Relaxed structures from a DFT study of Hf(OiPr)4 adsorbed on Mo(110), with half a layer of O in threefold hollows (2×1)

They can include metastable forms and reference structures, such as a clean host or a free molecule. Learned potentials proposed many of the starting structures, and made any amorphous part.

A slab (C12H28HfMo104O17), relaxed in r2SCAN+rVV10 with the first 52 atoms held:
162
Lattice="13.7045 0 0 -5.4097 13.2607 0 0 0 32" pbc="T T F"
Mo 2.164 0.51 5
Mo 9.016 0.51 5
Mo -0.361 1.53 5
Mo 6.492 1.53 5
Mo 3.967 2.55 5
Mo 10.819 2.55 5
Mo 1.443 3.57 5
Mo 8.295 3.57 5
Mo -1.082 4.59 5
Mo 5.77 4.59 5
Mo 3.246 5.61 5
Mo 10.098 5.61 5
Mo 0.721 6.63 5
Mo 7.574 6.63 5
Mo -1.803 7.65 5
Mo 5.049 7.65 5
Mo 2.525 8.671 5
Mo 9.377 8.671 5
Mo 0 9.691 5
Mo 6.852 9.691 5
Mo -2.525 10.711 5
Mo 4.328 10.711 5
Mo 1.803 11.731 5
Mo 8.655 11.731 5
Mo -0.721 12.751 5
Mo 6.131 12.751 5
Mo 0 0 7.223
Mo 6.852 0 7.223
Mo 4.328 1.02 7.223
Mo 11.18 1.02 7.223
Mo 1.803 2.04 7.223
Mo 8.655 2.04 7.223
Mo -0.721 3.06 7.223
Mo 6.131 3.06 7.223
Mo 3.606 4.08 7.223
Mo 10.459 4.08 7.223
Mo 1.082 5.1 7.223
Mo 7.934 5.1 7.223
Mo -1.443 6.12 7.223
Mo 5.41 6.12 7.223
Mo 2.885 7.14 7.223
Mo 9.737 7.14 7.223
Mo 0.361 8.161 7.223
Mo 7.213 8.161 7.223
Mo -2.164 9.181 7.223
Mo 4.688 9.181 7.223
Mo 2.164 10.201 7.223
Mo 9.016 10.201 7.223
Mo -0.361 11.221 7.223
Mo 6.492 11.221 7.223
Mo -2.885 12.241 7.223
Mo 3.967 12.241 7.223
Mo 2.186 0.52 9.425
Mo -0.339 1.54 9.428
Mo 10.829 2.553 9.436
Mo 3.269 5.614 9.427
Mo 0.746 6.631 9.426
Mo -1.781 7.656 9.427
Mo 9.402 8.679 9.426
Mo 6.876 9.699 9.427
Mo 4.36 10.711 9.423
Mo 1.829 11.716 9.411
Mo -0.706 12.753 9.418
Mo 9.03 0.497 9.483
Mo 6.522 1.523 9.506
Mo 4.004 2.549 9.499
Mo 1.458 3.571 9.484
Mo 8.298 3.558 9.465
Mo -1.074 4.591 9.482
Mo 5.796 4.578 9.454
Mo 10.103 5.608 9.483
Mo 7.581 6.628 9.479
Mo 5.06 7.647 9.481
Mo 2.539 8.665 9.479
Mo 0.011 9.688 9.48
Mo -2.508 10.715 9.483
Mo 8.669 11.738 9.483
Mo 6.145 12.755 9.482
Mo 0.142 0.034 11.633
Mo 11.317 1.045 11.616
Mo 3.723 4.12 11.623
Mo 1.214 5.133 11.633
Mo -1.304 6.163 11.627
Mo 9.879 7.204 11.625
Mo 7.35 8.223 11.619
Mo 4.816 9.224 11.635
Mo 2.308 10.21 11.609
Mo -0.23 11.238 11.64
Mo -2.743 12.281 11.631
Mo 1.404 13.224 11.617
Mo 4.29 1.023 11.683
Mo 1.772 2.046 11.695
Mo 8.817 2.112 11.715
Mo -0.749 3.075 11.682
Mo 10.432 4.122 11.68
Mo 7.908 5.155 11.676
Mo 5.371 6.156 11.686
Mo 2.847 7.146 11.692
Mo 0.323 8.165 11.69
Mo -2.202 9.197 11.694
Mo 8.983 10.226 11.695
Mo 6.45 11.235 11.695
Mo 3.924 12.258 11.683
Mo 6.234 3.187 11.825
O 3.418 2.494 12.815
O 0.904 3.52 12.812
O -1.619 4.546 12.806
O 9.548 5.587 12.804
O 7.036 6.63 12.793
O 4.503 7.62 12.813
O 1.978 8.61 12.807
O -0.55 9.609 12.825
O -3.064 10.671 12.818
O 8.109 11.691 12.815
O 5.57 12.696 12.81
O 8.331 0.354 12.91
O 5.903 1.291 12.899
H 0.611 11.971 13.719
H 11.229 2.308 13.922
O 9.182 2.542 13.862
O 6.333 3.495 13.928
H 5.407 5.319 14.022
Hf 7.334 1.694 14.484
C 10.394 2.373 14.649
C 5.812 4.586 14.737
H 10.182 0.219 14.813
H 2.585 10.97 14.809
H 3.883 3.638 14.946
H 10.623 4.504 14.903
H 7.764 5.494 14.905
C 0.704 12.022 14.862
H 1.169 9.91 14.953
H -1.196 11.011 15.067
H -1.299 12.783 15.087
O 1.288 13.231 15.198
C 1.596 10.864 15.264
C -0.707 11.923 15.411
C 10.368 1.084 15.45
C 10.585 3.602 15.512
C 6.911 5.25 15.538
C 4.661 4.072 15.575
H 11.339 0.935 15.929
H 6.529 6.181 15.963
H 11.517 3.522 16.075
H 9.617 1.135 16.24
H 9.752 3.683 16.213
H 4.233 4.895 16.151
O 7.467 2.253 16.34
H 5.017 3.313 16.272
H 7.239 4.594 16.344
H 1.721 10.866 16.35
H -0.673 11.92 16.504
H 5.333 1.105 17.393
H 7.767 0.614 17.527
C 7.406 1.649 17.624
C 5.973 1.601 18.124
H 9.343 2.412 18.23
H 5.595 2.61 18.304
C 8.31 2.412 18.578
H 7.975 3.449 18.661
H 5.919 1.046 19.063
H 8.283 1.961 19.572

A slab (C12H28HfMo104O17), relaxed in r2SCAN+rVV10 with the first 52 atoms held:
162
Lattice="13.7045 0 0 -5.4097 13.2607 0 0 0 32" pbc="T T F"
Mo 2.164 0.51 5
Mo 9.016 0.51 5
Mo -0.361 1.53 5
Mo 6.492 1.53 5
Mo 3.967 2.55 5
Mo 10.819 2.55 5
Mo 1.443 3.57 5
Mo 8.295 3.57 5
Mo -1.082 4.59 5
Mo 5.77 4.59 5
Mo 3.246 5.61 5
Mo 10.098 5.61 5
Mo 0.721 6.63 5
Mo 7.574 6.63 5
Mo -1.803 7.65 5
Mo 5.049 7.65 5
Mo 2.525 8.671 5
Mo 9.377 8.671 5
Mo 0 9.691 5
Mo 6.852 9.691 5
Mo -2.525 10.711 5
Mo 4.328 10.711 5
Mo 1.803 11.731 5
Mo 8.655 11.731 5
Mo -0.721 12.751 5
Mo 6.131 12.751 5
Mo 0 0 7.223
Mo 6.852 0 7.223
Mo 4.328 1.02 7.223
Mo 11.18 1.02 7.223
Mo 1.803 2.04 7.223
Mo 8.655 2.04 7.223
Mo -0.721 3.06 7.223
Mo 6.131 3.06 7.223
Mo 3.606 4.08 7.223
Mo 10.459 4.08 7.223
Mo 1.082 5.1 7.223
Mo 7.934 5.1 7.223
Mo -1.443 6.12 7.223
Mo 5.41 6.12 7.223
Mo 2.885 7.14 7.223
Mo 9.737 7.14 7.223
Mo 0.361 8.161 7.223
Mo 7.213 8.161 7.223
Mo -2.164 9.181 7.223
Mo 4.688 9.181 7.223
Mo 2.164 10.201 7.223
Mo 9.016 10.201 7.223
Mo -0.361 11.221 7.223
Mo 6.492 11.221 7.223
Mo -2.885 12.241 7.223
Mo 3.967 12.241 7.223
Mo 2.188 0.518 9.429
Mo -0.335 1.526 9.42
Mo 10.833 2.558 9.448
Mo 8.331 3.582 9.444
Mo 5.8 4.598 9.438
Mo 3.269 5.614 9.431
Mo 0.721 6.624 9.444
Mo -1.779 7.642 9.441
Mo 9.398 8.691 9.409
Mo 6.873 9.693 9.431
Mo 4.353 10.708 9.421
Mo 1.825 11.732 9.423
Mo -0.701 12.762 9.423
Mo 9.027 0.509 9.475
Mo 6.508 1.535 9.484
Mo 3.979 2.557 9.487
Mo 1.453 3.572 9.483
Mo -1.087 4.58 9.507
Mo 10.133 5.614 9.499
Mo 7.593 6.628 9.488
Mo 5.066 7.646 9.487
Mo 2.532 8.665 9.476
Mo 0.01 9.687 9.475
Mo -2.514 10.716 9.476
Mo 8.667 11.731 9.484
Mo 6.144 12.75 9.479
Mo 0.133 0.027 11.633
Mo 11.326 1 11.616
Mo 8.756 2.028 11.632
Mo 6.266 3.102 11.634
Mo 3.741 4.114 11.635
Mo 1.195 5.141 11.62
Mo 9.871 7.236 11.588
Mo 7.355 8.19 11.628
Mo 4.817 9.201 11.635
Mo 2.311 10.221 11.616
Mo -0.231 11.275 11.616
Mo -2.751 12.284 11.632
Mo 4.29 1.036 11.696
Mo 1.769 2.05 11.691
Mo -0.76 3.042 11.678
Mo 7.928 5.127 11.705
Mo 5.386 6.126 11.702
Mo 2.855 7.143 11.687
Mo 0.332 8.198 11.666
Mo -2.199 9.223 11.675
Mo 8.979 10.22 11.688
Mo 6.461 11.209 11.694
Mo 3.932 12.216 11.676
Mo 1.388 13.256 11.682
Mo 10.385 3.956 11.802
Mo -1.309 6.237 11.81
O 8.455 0.364 12.8
O 5.95 1.484 12.814
O 3.424 2.508 12.816
O 0.886 3.504 12.796
O 7.038 6.574 12.828
O 4.509 7.591 12.818
O 1.977 8.61 12.807
O -0.547 9.673 12.798
O -3.07 10.675 12.812
O 8.113 11.681 12.816
O 5.577 12.669 12.815
O -1.649 4.408 12.899
O 9.636 5.685 12.858
H 8.202 2.36 13.855
O 9.941 3.462 13.984
O -1.369 6.613 13.973
H 1.301 6.071 14.062
H -0.018 8.132 14.3
H 8.467 8.251 14.345
C 8.894 2.732 14.634
H 10.101 0.94 14.729
Hf 10.931 5.186 14.683
C -0.361 7.234 14.82
H 10.051 8.853 14.867
H 12.555 1.934 15.024
H 7.658 4.478 14.952
C 0.801 6.284 15.017
C 9.052 8.577 15.212
H 0.336 2.869 15.253
C 9.468 1.545 15.378
H 0.461 5.338 15.438
C 8.056 3.633 15.519
H 8.575 9.469 15.626
O 9.808 6.351 15.704
H 1.55 6.73 15.673
H 8.662 0.909 15.75
C -0.45 2.316 15.774
H 7.136 6.707 15.761
H 7.218 3.069 15.932
H -1.808 8.352 15.97
O 11.9 4.277 16.063
C -0.973 7.673 16.137
H 10.059 1.895 16.227
C 9.101 7.449 16.23
H 0.001 1.464 16.287
H 8.649 4.027 16.349
C 7.701 7.021 16.641
H -1.32 6.817 16.723
H -0.215 8.199 16.721
C -1.174 3.221 16.757
H 9.648 7.794 17.121
H 7.174 7.855 17.109
H 11.742 2.643 17.261
H 0.579 4.329 17.376
H 7.74 6.194 17.351
C -0.252 3.783 17.827
H 0.162 2.975 18.433
H -0.799 4.462 18.482

A slab (C12H28HfMo104O17), relaxed in r2SCAN+rVV10 with the first 52 atoms held:
162
Lattice="13.7045 0 0 -5.4097 13.2607 0 0 0 32" pbc="T T F"
Mo 2.164 0.51 5
Mo 9.016 0.51 5
Mo -0.361 1.53 5
Mo 6.492 1.53 5
Mo 3.967 2.55 5
Mo 10.819 2.55 5
Mo 1.443 3.57 5
Mo 8.295 3.57 5
Mo -1.082 4.59 5
Mo 5.77 4.59 5
Mo 3.246 5.61 5
Mo 10.098 5.61 5
Mo 0.721 6.63 5
Mo 7.574 6.63 5
Mo -1.803 7.65 5
Mo 5.049 7.65 5
Mo 2.525 8.671 5
Mo 9.377 8.671 5
Mo 0 9.691 5
Mo 6.852 9.691 5
Mo -2.525 10.711 5
Mo 4.328 10.711 5
Mo 1.803 11.731 5
Mo 8.655 11.731 5
Mo -0.721 12.751 5
Mo 6.131 12.751 5
Mo 0 0 7.223
Mo 6.852 0 7.223
Mo 4.328 1.02 7.223
Mo 11.18 1.02 7.223
Mo 1.803 2.04 7.223
Mo 8.655 2.04 7.223
Mo -0.721 3.06 7.223
Mo 6.131 3.06 7.223
Mo 3.606 4.08 7.223
Mo 10.459 4.08 7.223
Mo 1.082 5.1 7.223
Mo 7.934 5.1 7.223
Mo -1.443 6.12 7.223
Mo 5.41 6.12 7.223
Mo 2.885 7.14 7.223
Mo 9.737 7.14 7.223
Mo 0.361 8.161 7.223
Mo 7.213 8.161 7.223
Mo -2.164 9.181 7.223
Mo 4.688 9.181 7.223
Mo 2.164 10.201 7.223
Mo 9.016 10.201 7.223
Mo -0.361 11.221 7.223
Mo 6.492 11.221 7.223
Mo -2.885 12.241 7.223
Mo 3.967 12.241 7.223
Mo 2.188 0.518 9.431
Mo -0.335 1.525 9.418
Mo 10.833 2.556 9.446
Mo 8.33 3.581 9.441
Mo 5.799 4.599 9.438
Mo 3.269 5.614 9.432
Mo 0.721 6.625 9.447
Mo -1.778 7.642 9.446
Mo 9.399 8.689 9.412
Mo 6.875 9.693 9.431
Mo 4.354 10.707 9.42
Mo 1.825 11.733 9.42
Mo -0.702 12.764 9.419
Mo 9.028 0.508 9.475
Mo 6.508 1.536 9.483
Mo 3.978 2.558 9.487
Mo 1.453 3.571 9.482
Mo -1.087 4.58 9.506
Mo 10.132 5.614 9.501
Mo 7.593 6.628 9.489
Mo 5.066 7.647 9.487
Mo 2.531 8.665 9.477
Mo 0.01 9.687 9.473
Mo -2.514 10.715 9.476
Mo 8.668 11.731 9.485
Mo 6.144 12.749 9.479
Mo 0.133 0.026 11.634
Mo 11.326 0.997 11.613
Mo 8.756 2.029 11.631
Mo 6.264 3.104 11.631
Mo 3.74 4.116 11.638
Mo 1.195 5.138 11.619
Mo 9.87 7.231 11.597
Mo 7.357 8.19 11.632
Mo 4.818 9.2 11.633
Mo 2.312 10.223 11.613
Mo -0.232 11.282 11.608
Mo -2.749 12.283 11.633
Mo 4.29 1.037 11.695
Mo 1.77 2.051 11.691
Mo -0.756 3.038 11.673
Mo 7.928 5.127 11.704
Mo 5.385 6.127 11.701
Mo 2.852 7.14 11.694
Mo 0.332 8.191 11.681
Mo -2.197 9.225 11.675
Mo 8.98 10.218 11.691
Mo 6.462 11.209 11.694
Mo 3.932 12.214 11.675
Mo 1.389 13.259 11.68
Mo 10.378 3.956 11.794
Mo -1.311 6.229 11.816
O 8.457 0.36 12.798
O 5.95 1.485 12.813
O 3.423 2.507 12.818
O 0.886 3.513 12.798
O 7.038 6.575 12.828
O 4.51 7.59 12.818
O 1.994 8.623 12.807
O -0.542 9.693 12.788
O -3.069 10.671 12.815
O 8.114 11.682 12.817
O 5.577 12.669 12.815
O -1.659 4.385 12.896
O 9.631 5.677 12.867
H 8.176 2.347 13.819
O 9.92 3.437 13.984
O -1.379 6.573 13.964
H 0.142 7.953 14.048
H 9.341 8.457 14.373
C 8.839 2.736 14.615
Hf 10.958 5.122 14.694
H 10.004 0.924 14.797
H 7.586 4.486 14.835
C -0.463 7.377 14.753
H 12.255 1.846 14.872
H 0.937 5.738 14.874
H 0.137 2.632 14.986
H -1.848 9.007 15.005
H 7.846 6.635 15.223
H 7.989 9.053 15.347
C 9.367 1.561 15.409
C 7.964 3.658 15.441
C 8.913 8.471 15.382
C 0.481 6.486 15.53
C -0.645 2.127 15.557
C -1.223 8.356 15.617
O 9.786 6.245 15.722
H 8.536 0.955 15.774
H 7.109 3.099 15.825
C 8.633 7.057 15.861
H -0.231 1.212 15.988
H 1.278 7.093 15.963
H 9.62 8.982 16.039
O 11.915 4.181 16.061
H -0.516 8.98 16.167
H 9.938 1.923 16.267
H 8.519 4.072 16.286
H -0.042 5.965 16.332
H -1.856 7.828 16.334
C -1.171 3.05 16.644
H 0.755 3.943 17.042
H 11.766 2.525 17.228
C 8.176 7.035 17.309
H 7.275 7.639 17.436
C -0.069 3.488 17.595
H 7.955 6.016 17.631
H 8.96 7.438 17.954
H 0.321 2.625 18.137
H -0.45 4.21 18.319

A slab (C12H28HfMo104O17), relaxed in r2SCAN+rVV10 with the first 52 atoms held:
162
Lattice="13.7045 0 0 -5.4097 13.2607 0 0 0 32" pbc="T T F"
Mo 2.164 0.51 5
Mo 9.016 0.51 5
Mo -0.361 1.53 5
Mo 6.492 1.53 5
Mo 3.967 2.55 5
Mo 10.819 2.55 5
Mo 1.443 3.57 5
Mo 8.295 3.57 5
Mo -1.082 4.59 5
Mo 5.77 4.59 5
Mo 3.246 5.61 5
Mo 10.098 5.61 5
Mo 0.721 6.63 5
Mo 7.574 6.63 5
Mo -1.803 7.65 5
Mo 5.049 7.65 5
Mo 2.525 8.671 5
Mo 9.377 8.671 5
Mo 0 9.691 5
Mo 6.852 9.691 5
Mo -2.525 10.711 5
Mo 4.328 10.711 5
Mo 1.803 11.731 5
Mo 8.655 11.731 5
Mo -0.721 12.751 5
Mo 6.131 12.751 5
Mo 0 0 7.223
Mo 6.852 0 7.223
Mo 4.328 1.02 7.223
Mo 11.18 1.02 7.223
Mo 1.803 2.04 7.223
Mo 8.655 2.04 7.223
Mo -0.721 3.06 7.223
Mo 6.131 3.06 7.223
Mo 3.606 4.08 7.223
Mo 10.459 4.08 7.223
Mo 1.082 5.1 7.223
Mo 7.934 5.1 7.223
Mo -1.443 6.12 7.223
Mo 5.41 6.12 7.223
Mo 2.885 7.14 7.223
Mo 9.737 7.14 7.223
Mo 0.361 8.161 7.223
Mo 7.213 8.161 7.223
Mo -2.164 9.181 7.223
Mo 4.688 9.181 7.223
Mo 2.164 10.201 7.223
Mo 9.016 10.201 7.223
Mo -0.361 11.221 7.223
Mo 6.492 11.221 7.223
Mo -2.885 12.241 7.223
Mo 3.967 12.241 7.223
Mo 2.189 0.519 9.428
Mo -0.336 1.534 9.433
Mo 10.844 2.555 9.426
Mo 8.325 3.567 9.415
Mo 5.796 4.583 9.43
Mo 3.277 5.611 9.426
Mo 0.747 6.634 9.435
Mo 5.074 7.62 9.442
Mo -1.783 7.655 9.424
Mo 6.893 9.683 9.427
Mo 4.32 10.738 9.424
Mo -0.7 12.748 9.43
Mo 9.027 0.522 9.478
Mo 6.502 1.527 9.48
Mo 3.981 2.548 9.485
Mo 1.454 3.574 9.485
Mo -1.07 4.589 9.486
Mo 10.107 5.609 9.478
Mo 7.584 6.62 9.492
Mo 2.535 8.666 9.492
Mo 9.371 8.661 9.453
Mo 0.03 9.691 9.494
Mo -2.522 10.708 9.481
Mo 1.835 11.733 9.455
Mo 8.667 11.729 9.478
Mo 6.135 12.753 9.483
Mo 4.859 9.189 11.461
Mo 0.141 0.037 11.626
Mo 11.307 1.042 11.631
Mo 8.8 2.053 11.611
Mo 6.261 3.084 11.62
Mo 3.741 4.138 11.645
Mo 1.233 5.133 11.631
Mo -1.316 6.153 11.629
Mo 9.863 7.171 11.621
Mo -0.212 11.234 11.624
Mo -2.755 12.279 11.629
Mo 6.821 0.023 11.683
Mo 4.281 1.03 11.696
Mo 1.771 2.06 11.692
Mo -0.758 3.072 11.697
Mo 10.428 4.085 11.688
Mo 7.891 5.096 11.668
Mo 5.376 6.175 11.683
Mo 2.871 7.172 11.713
Mo 0.329 8.162 11.689
Mo -2.205 9.179 11.687
Mo 8.977 10.218 11.686
Mo 6.459 11.255 11.677
Mo 2.269 10.233 11.76
Mo 3.933 12.199 11.776
Mo 7.273 8.282 11.884
O 8.453 0.491 12.821
O 5.939 1.477 12.808
O 3.43 2.513 12.81
O 0.9 3.525 12.812
O -1.62 4.548 12.811
O 9.545 5.547 12.798
O 7.003 6.408 12.848
O -0.564 9.624 12.816
O -3.064 10.669 12.799
O 8.105 11.682 12.808
O 5.604 12.733 12.836
O 4.481 7.735 12.907
O 1.94 8.539 12.871
O 3.301 10.856 13.648
O 6.954 8.728 13.971
H 1.651 12.042 13.981
H 8.557 7.471 14.254
Hf 5.04 9.516 14.395
H 9.272 9.849 14.645
C 2.342 11.458 14.607
H 4.259 5.969 14.658
H 0.987 9.756 14.682
C 7.951 8.145 14.869
H 7.188 13.079 14.878
H 3.783 13.007 15.03
H 2.373 7.502 15.319
C 1.546 10.408 15.349
C 8.837 9.231 15.432
H 6.671 6.535 15.482
O 5.756 10.91 15.471
C 3.046 12.401 15.553
C 3.865 6.005 15.675
O 4.159 8.415 15.682
H 8.27 11.957 15.701
H 3.112 5.221 15.777
C 7.423 12.628 15.841
C 7.277 7.315 15.937
C 3.245 7.36 15.971
H 9.655 8.775 15.995
H 2.207 9.808 15.972
H 0.835 10.923 16.001
H 2.304 13.069 15.996
H 8.27 9.874 16.101
H 4.678 5.793 16.372
H 3.528 11.842 16.357
C 6.204 11.899 16.379
H 13.123 0.157 16.538
H 5.399 12.637 16.468
H 8.037 6.847 16.567
H 6.64 7.935 16.575
C 2.822 7.465 17.426
H 2.365 8.431 17.638
H 2.102 6.682 17.67
H 7.238 10.559 17.738
C 6.415 11.276 17.749
H 3.695 7.348 18.072
H 5.512 10.754 18.07
H 6.649 12.05 18.483

The free adsorbate (C12H28HfO4), relaxed in r2SCAN+rVV10:
45
C12H28HfO4
Hf -0.21 -0.275 -0.575
C 3.099 1.954 -0.495
C 2.914 0.574 -1.107
C 3.669 -0.497 -0.337
O 1.546 0.255 -1.144
H 4.151 2.245 -0.495
H 2.74 1.952 0.537
H 2.532 2.698 -1.056
H 3.279 0.593 -2.143
H 3.311 -0.533 0.695
H 4.741 -0.29 -0.326
H 3.51 -1.476 -0.792
C -2.878 2.886 -0.061
C -1.966 2.436 -1.191
C -0.833 3.418 -1.436
O -1.44 1.167 -0.891
H -3.665 2.15 0.108
H -3.342 3.845 -0.295
H -2.302 2.994 0.861
H -2.561 2.343 -2.11
H -0.182 3.059 -2.234
H -0.234 3.528 -0.527
H -1.219 4.4 -1.716
C 1.191 -0.489 3.27
C -0.218 -0.483 2.701
C -0.965 0.797 3.036
O -0.16 -0.651 1.306
H 1.756 0.358 2.871
H 1.709 -1.408 2.996
H 1.172 -0.41 4.358
H -0.771 -1.337 3.116
H -0.422 1.658 2.635
H -1.962 0.785 2.593
H -1.063 0.922 4.116
C -2.625 -3.349 -1.46
C -1.176 -3.146 -1.873
C -0.249 -4.159 -1.219
O -0.766 -1.845 -1.541
H -3.261 -2.596 -1.926
H -2.717 -3.258 -0.375
H -2.981 -4.338 -1.756
H -1.101 -3.25 -2.965
H 0.783 -3.984 -1.526
H -0.525 -5.179 -1.494
H -0.308 -4.064 -0.132

A slab (C12H28HfMo104O17), relaxed in rev-vdW-DF2 with the first 52 atoms held:
162
Lattice="13.7223 0 0 -5.4167 13.278 0 0 0 32.0416" pbc="T T F"
Mo 2.167 0.511 5.007
Mo 9.028 0.511 5.007
Mo -0.361 1.532 5.007
Mo 6.5 1.532 5.007
Mo 3.972 2.553 5.007
Mo 10.833 2.553 5.007
Mo 1.445 3.575 5.007
Mo 8.306 3.575 5.007
Mo -1.083 4.596 5.007
Mo 5.778 4.596 5.007
Mo 3.25 5.617 5.007
Mo 10.111 5.617 5.007
Mo 0.722 6.639 5.007
Mo 7.584 6.639 5.007
Mo -1.805 7.66 5.007
Mo 5.056 7.66 5.007
Mo 2.528 8.682 5.007
Mo 9.389 8.682 5.007
Mo 0 9.704 5.007
Mo 6.861 9.704 5.007
Mo -2.528 10.725 5.007
Mo 4.334 10.725 5.007
Mo 1.805 11.746 5.007
Mo 8.666 11.746 5.007
Mo -0.722 12.768 5.007
Mo 6.139 12.768 5.007
Mo 0 0 7.232
Mo 6.861 0 7.232
Mo 4.334 1.021 7.232
Mo 11.195 1.021 7.232
Mo 1.805 2.043 7.232
Mo 8.666 2.043 7.232
Mo -0.722 3.064 7.232
Mo 6.139 3.064 7.232
Mo 3.611 4.085 7.232
Mo 10.473 4.085 7.232
Mo 1.083 5.107 7.232
Mo 7.944 5.107 7.232
Mo -1.445 6.128 7.232
Mo 5.417 6.128 7.232
Mo 2.889 7.149 7.232
Mo 9.75 7.149 7.232
Mo 0.361 8.172 7.232
Mo 7.222 8.172 7.232
Mo -2.167 9.193 7.232
Mo 4.694 9.193 7.232
Mo 2.167 10.214 7.232
Mo 9.028 10.214 7.232
Mo -0.362 11.236 7.232
Mo 6.5 11.236 7.232
Mo -2.889 12.257 7.232
Mo 3.972 12.257 7.232
Mo 2.192 0.522 9.436
Mo -0.337 1.542 9.439
Mo 10.843 2.556 9.45
Mo 3.276 5.622 9.438
Mo 0.75 6.639 9.438
Mo -1.781 7.666 9.437
Mo 9.417 8.691 9.437
Mo 6.888 9.712 9.438
Mo 4.368 10.725 9.435
Mo 1.835 11.732 9.421
Mo -0.703 12.77 9.429
Mo 9.043 0.502 9.498
Mo 6.533 1.529 9.52
Mo 4.011 2.553 9.51
Mo 1.462 3.577 9.497
Mo 8.31 3.562 9.479
Mo -1.074 4.598 9.493
Mo 5.808 4.583 9.467
Mo 10.117 5.616 9.493
Mo 7.593 6.639 9.491
Mo 5.069 7.658 9.494
Mo 2.544 8.677 9.492
Mo 0.012 9.702 9.491
Mo -2.511 10.73 9.495
Mo 8.681 11.755 9.496
Mo 6.154 12.772 9.493
Mo 0.149 0.032 11.648
Mo 11.339 1.042 11.628
Mo 3.739 4.121 11.634
Mo -1.295 6.171 11.641
Mo 9.901 7.211 11.64
Mo 7.368 8.232 11.635
Mo 2.319 10.219 11.624
Mo -2.737 12.294 11.645
Mo 1.416 13.244 11.625
Mo 4.308 1.026 11.695
Mo 1.783 2.051 11.706
Mo -0.741 3.079 11.692
Mo 10.456 4.133 11.685
Mo 1.225 5.137 11.65
Mo 7.931 5.163 11.688
Mo 5.391 6.165 11.698
Mo 2.863 7.158 11.703
Mo 0.335 8.178 11.7
Mo -2.194 9.212 11.703
Mo 4.834 9.232 11.651
Mo 9.006 10.242 11.706
Mo -0.219 11.248 11.653
Mo 6.471 11.251 11.704
Mo 3.94 12.275 11.694
Mo 8.828 2.112 11.752
Mo 6.256 3.187 11.857
O 3.42 2.49 12.839
O 0.903 3.519 12.837
O -1.619 4.55 12.825
O 9.565 5.591 12.829
O 7.049 6.634 12.819
O 4.51 7.624 12.84
O 1.982 8.617 12.834
O -0.551 9.615 12.849
O -3.068 10.68 12.842
O 8.121 11.702 12.839
O 5.579 12.705 12.833
O 8.345 0.339 12.932
O 5.914 1.279 12.923
H 0.597 11.941 13.788
H 11.265 2.327 13.945
O 9.204 2.514 13.91
O 6.32 3.486 13.972
H 5.375 5.312 14.049
Hf 7.341 1.687 14.537
C 10.435 2.379 14.69
C 5.784 4.582 14.778
H 10.296 0.209 14.861
H 10.621 4.529 14.925
H 7.725 5.541 14.948
H 2.565 10.941 14.933
C 0.684 12.018 14.933
H 3.859 3.599 14.98
H 1.126 9.892 15.075
H -1.319 12.821 15.131
H -1.242 11.036 15.155
O 1.288 13.234 15.242
C 1.561 10.855 15.377
C 10.451 1.089 15.5
C 10.613 3.623 15.544
C -0.735 11.956 15.482
C 4.627 4.063 15.614
C 6.875 5.262 15.586
H 11.434 0.977 15.984
H 6.469 6.184 16.03
H 11.565 3.566 16.093
H 4.17 4.898 16.168
H 9.691 1.114 16.293
H 4.984 3.321 16.341
H 9.788 3.692 16.268
O 7.493 2.248 16.4
H 7.228 4.6 16.387
H 1.667 10.877 16.473
H -0.709 11.978 16.583
H 5.351 1.09 17.472
H 7.799 0.611 17.606
C 7.432 1.653 17.696
C 5.994 1.602 18.199
H 9.377 2.433 18.297
H 5.606 2.618 18.372
C 8.337 2.426 18.65
H 7.994 3.469 18.737
H 5.946 1.053 19.152
H 8.317 1.97 19.651
